Relaxed point defects in InS (Pnnm)

Each is one defect in a periodic cell, named by the atoms that it adds and removes. Nearby atoms may have rearranged, and its site needn't be the most stable one. Unless it was free, the lattice is the bulk crystal's, which may come from another functional.

Ge in place of one S atom (GeIn24S23, charge -2), relaxed in r2SCAN:
48
Lattice="9.4137 0 3.9638 4.7069 10.6574 0 0 0 11.8914" pbc="T T T"
S 7.174 9.097 1.9
S 2.156 1.754 1.973
In 2.98 4.168 1.995
In 6.631 6.652 2.055
S 9.102 3.599 3.937
In 4.176 9.377 3.91
In 0.635 1.274 3.957
In 5.235 1.275 3.99
S 4.543 3.69 3.972
Ge 9.186 6.826 3.984
S 4.984 7 3.973
In 8.886 9.374 3.954
In 10.979 6.576 5.845
In 6.712 6.659 5.818
In 2.998 4.111 5.949
S 11.995 8.928 5.94
S 6.882 1.613 5.973
S 2.168 1.738 5.959
In 7.578 4.022 5.968
S 7.185 9.129 5.992
In 5.334 1.228 7.948
In 0.607 1.257 7.939
S 4.524 3.606 7.92
S 9.198 3.648 7.921
S 5.055 6.972 7.854
In 4.214 9.331 7.929
In 8.788 9.398 7.927
S 9.633 7.031 8
S 2.164 1.686 9.927
S 6.883 1.669 9.931
In 2.937 4.112 9.876
In 7.658 4.066 9.903
In 6.477 6.588 9.911
In 11.233 6.641 9.916
S 7.212 8.998 9.891
S 12.051 9.004 9.887
S 9.629 7.031 11.832
In 0.584 1.247 11.895
In 5.29 1.252 11.898
S 4.504 3.635 11.871
S 9.189 3.641 11.887
S 4.989 6.978 11.924
In 8.782 9.399 11.869
In 7.556 4.022 13.828
S 12.028 8.882 13.826
S 6.844 1.619 13.882
In 10.962 6.55 13.988
In 13.531 9.341 15.838

Ge in place of one S atom (GeIn24S23), loosely relaxed in r2SCAN:
48
Lattice="9.4137 0 3.9638 4.7069 10.6574 0 0 0 11.8914" pbc="T T T"
S 2.184 1.59 1.945
In 6.405 6.594 1.912
In 3.128 3.923 2.032
S 7.227 8.959 1.993
In 5.309 1.171 3.936
S 4.844 6.983 3.891
S 4.661 3.619 4.007
S 9.162 3.83 3.964
In 8.715 9.365 4.002
Ge 10.387 7.443 4.514
S 11.825 8.971 5.641
S 2.091 1.741 5.823
In 7.35 4.031 5.801
S 6.913 1.591 5.911
In 2.994 4.087 5.893
In 6.378 6.64 5.905
S 7.134 9.029 6.001
In 10.517 5.712 6.41
In 13.414 9.337 7.742
In 9.942 1.261 7.805
S 4.566 3.604 7.838
S 9.043 3.671 7.756
In 4.249 9.468 7.783
In 5.358 1.218 7.898
In 0.617 1.364 7.87
S 4.916 7.029 7.924
In 8.775 9.395 7.95
S 9.491 6.993 8.306
In 3.055 4.129 9.845
S 12.001 8.995 9.845
S 6.92 1.692 9.875
S 2.167 1.777 9.866
In 7.603 4.117 9.871
In 6.512 6.673 9.89
S 7.266 9.067 9.981
In 11.23 6.618 10.136
S 9.201 3.732 11.812
S 4.908 7.071 11.832
In 5.413 1.229 11.907
S 4.567 3.612 11.876
In 8.88 9.377 11.966
S 9.756 7.03 12.145
S 12.127 9.115 13.72
In 7.658 4.118 13.8
S 6.947 1.72 13.892
In 11.47 6.707 14.115
In 13.583 9.524 15.743
In 10.018 1.417 15.806

Ge in place of one S atom (GeIn24S23, charge +2), relaxed in r2SCAN:
48
Lattice="9.4137 0 3.9638 4.7069 10.6574 0 0 0 11.8914" pbc="T T T"
In 4.302 9.485 0.175
In 2.961 4.03 1.965
In 6.303 6.569 2.035
S 6.852 9.05 1.972
S 2.062 1.698 2.069
Ge 10.132 7.828 3.214
In 8.404 9.725 3.914
In 5.315 1.321 4.017
In 9.884 1.451 4.05
S 4.507 3.688 3.951
S 9.175 3.883 4.002
S 4.672 7.045 4.072
In 11.319 6.552 5.37
S 6.957 1.659 5.945
In 6.341 6.55 5.945
S 11.952 9.005 5.866
S 2.038 1.613 6.01
In 2.941 3.917 5.952
In 7.595 4.079 6.009
S 7.171 8.918 5.975
S 9.809 6.902 7.531
In 8.962 9.235 7.835
In 5.371 1.133 7.893
S 4.573 3.524 7.855
In 13.331 9.487 7.948
In 9.859 1.331 7.979
S 9.112 3.703 7.998
S 4.86 7.098 8.023
In 11.622 6.491 9.223
In 3.124 3.76 9.916
S 7.554 8.785 9.943
S 2.066 1.554 9.973
S 6.841 1.567 9.968
In 7.538 3.974 9.964
In 6.504 6.541 9.963
S 11.735 8.89 9.953
In 13.422 9.502 11.772
S 4.58 3.506 11.931
S 9.131 3.751 11.933
S 4.875 7.001 11.874
In 5.358 1.124 12.027
In 9.895 1.376 11.97
In 8.755 9.3 12.097
S 9.61 7.022 12.961
In 12.125 6.424 13.474
In 7.578 4.089 13.93
S 6.954 1.644 13.971
S 12.017 8.929 14.082

Ge in place of one S atom (GeIn24S23, charge +4), relaxed in r2SCAN:
48
Lattice="9.4137 0 3.9638 4.7069 10.6574 0 0 0 11.8914" pbc="T T T"
In 3.161 6.447 1.938
S 7.301 9.011 1.906
In 3.02 3.73 1.967
In 6.71 6.621 1.95
S 1.989 1.529 2.079
S 4.918 7.192 3.814
In 8.247 10.253 3.826
In 9.922 1.304 3.938
In 5.554 1.424 3.939
S 4.557 3.702 3.97
S 9.285 3.761 3.977
Ge 9.585 7.215 5.705
S 2.038 1.487 5.811
S 7.683 8.679 5.795
S 11.667 8.801 5.841
In 2.856 3.893 5.856
In 7.649 4.068 5.891
In 6.138 6.418 5.914
S 6.969 1.639 5.985
S 4.432 3.634 7.828
In 5.302 1.317 7.912
In 9.637 1.366 7.937
S 9.165 3.797 7.888
In 13.204 9.501 7.893
S 4.769 7.052 7.951
S 9.353 7.091 8.027
In 8.7 9.538 8.145
S 6.93 1.67 9.844
In 11.109 6.451 9.801
In 6.509 6.611 9.829
S 2.087 1.61 9.899
In 2.967 3.921 9.901
In 7.62 4.078 9.902
S 11.78 8.901 9.868
S 7.098 9.022 10.024
S 4.534 3.551 11.845
S 9.282 3.668 11.785
In 13.324 9.468 11.847
In 5.415 1.207 11.851
In 9.946 1.252 11.865
S 9.663 6.95 11.872
In 8.919 9.36 11.87
S 4.946 7.059 11.979
In 11.643 6.543 13.409
S 7.024 1.703 13.828
In 7.823 4.085 13.817
S 11.812 8.971 13.889
In 13.46 9.434 15.776

Ge in place of one S atom (GeIn24S23, charge -1, atomic moments summing to 0.5 μB), loosely relaxed in r2SCAN:
48
Lattice="9.4137 0 3.9638 4.7069 10.6574 0 0 0 11.8914" pbc="T T T"
S 7.137 9.068 1.884
S 2.155 1.721 1.985
In 3.015 4.101 2.006
In 6.516 6.64 1.971
S 9.149 3.686 3.933
In 8.703 9.379 3.942
In 5.269 1.219 3.974
In 0.594 1.281 3.959
S 4.561 3.644 3.976
Ge 9.452 6.883 4.003
S 4.98 7.017 3.968
S 6.9 1.623 5.942
In 7.59 4.041 5.933
In 2.999 4.092 5.937
In 6.58 6.648 5.915
S 11.969 8.922 5.927
S 2.146 1.725 5.951
In 11.072 6.519 5.981
S 7.143 9.091 6.012
In 5.352 1.223 7.926
In 0.607 1.27 7.946
S 4.562 3.605 7.887
S 9.171 3.657 7.901
S 4.979 6.973 7.913
In 4.189 9.364 7.927
In 8.806 9.391 7.923
In 13.541 9.389 7.881
S 9.622 7.015 8.026
S 2.174 1.694 9.924
S 6.892 1.662 9.92
In 2.993 4.095 9.853
In 7.644 4.063 9.899
In 6.488 6.595 9.92
In 11.226 6.62 9.94
S 7.233 8.998 9.893
S 12.026 8.992 9.899
S 9.622 7.019 11.846
In 5.318 1.246 11.896
In 0.593 1.284 11.891
S 4.523 3.628 11.874
S 9.179 3.654 11.887
S 4.927 6.989 11.886
In 8.805 9.394 11.874
In 7.589 4.058 13.838
S 12.003 8.932 13.83
S 6.862 1.653 13.887
In 11.081 6.548 13.903
In 13.518 9.381 15.836

Ge in place of one S atom (GeIn24S23, charge +1, atomic moments summing to 0.6 μB), loosely relaxed in r2SCAN:
48
Lattice="9.4137 0 3.9638 4.7069 10.6574 0 0 0 11.8914" pbc="T T T"
In 6.348 6.668 1.93
S 7.186 9.015 1.911
S 2.075 1.732 2
In 3.118 3.992 2.023
Ge 9.885 6.515 3.924
S 4.81 7.046 3.948
In 13.496 9.464 3.94
In 5.275 1.045 3.99
In 9.997 1.349 3.994
S 4.569 3.515 4.009
S 9.051 4.256 3.983
In 8.732 9.07 3.974
S 7.005 1.641 5.879
In 2.961 4.031 5.916
S 11.929 9.005 5.9
S 2.069 1.691 5.974
In 7.408 4.113 6.042
In 6.268 6.629 6.019
S 7.132 8.97 5.988
In 11.499 6.552 6.138
S 4.623 3.554 7.812
In 5.436 1.163 7.872
S 9.118 3.73 7.9
S 9.707 6.99 7.898
In 8.829 9.349 7.879
In 13.478 9.463 7.924
In 9.906 1.35 7.96
S 4.759 7.056 8.038
In 3.157 3.984 9.832
S 2.073 1.741 9.944
S 6.923 1.669 9.906
In 7.611 4.097 9.905
In 6.451 6.632 9.925
In 11.19 6.573 9.916
S 7.313 8.982 9.894
S 11.936 8.988 9.902
S 4.82 7.054 11.845
In 5.422 1.195 11.929
In 9.918 1.353 11.916
S 4.604 3.589 11.891
S 9.126 3.729 11.906
S 9.717 6.982 11.94
In 8.874 9.35 11.896
In 13.455 9.487 11.899
In 11.572 6.555 13.671
In 7.464 4.143 13.787
S 11.878 9.041 13.896
S 6.937 1.699 13.962

Ge in place of one S atom (GeIn24S23, charge +3, atomic moments summing to 0.6 μB), relaxed in r2SCAN:
48
Lattice="9.4137 0 3.9638 4.7069 10.6574 0 0 0 11.8914" pbc="T T T"
S 7.141 8.938 1.936
S 2.081 1.598 2.013
In 3.004 3.885 1.955
In 6.403 6.531 1.97
S 4.679 7.009 3.872
Ge 10.598 8.031 3.911
In 5.338 1.336 4.001
In 9.917 1.411 3.98
S 4.502 3.68 3.989
S 9.2 3.827 3.992
In 8.395 9.716 3.976
S 11.879 8.914 5.711
S 2.067 1.62 5.932
In 2.869 4.001 5.93
In 7.568 4.041 5.941
In 6.2 6.474 5.942
S 7.002 8.892 5.938
S 6.936 1.603 5.952
In 11.691 6.478 6.417
S 4.506 3.568 7.842
S 9.647 7 7.832
In 5.308 1.182 7.893
In 9.874 1.38 7.923
S 9.126 3.731 7.91
In 8.733 9.354 7.871
S 4.714 7.011 8.028
In 13.544 9.457 8.054
S 2.103 1.602 9.937
S 6.861 1.606 9.893
In 3.049 3.874 9.892
In 7.565 4.004 9.902
In 6.455 6.539 9.921
In 11.039 6.518 9.907
S 7.247 8.909 9.899
S 11.884 8.931 9.894
In 13.549 9.462 11.737
In 5.367 1.174 11.922
In 9.955 1.344 11.921
S 4.545 3.561 11.889
S 9.151 3.69 11.875
S 4.885 6.944 11.879
In 8.812 9.348 11.89
In 4.417 9.398 11.893
S 9.685 6.982 11.997
In 11.747 6.483 13.415
S 6.915 1.643 13.927
In 7.647 4.056 13.883
S 11.896 8.959 14.042
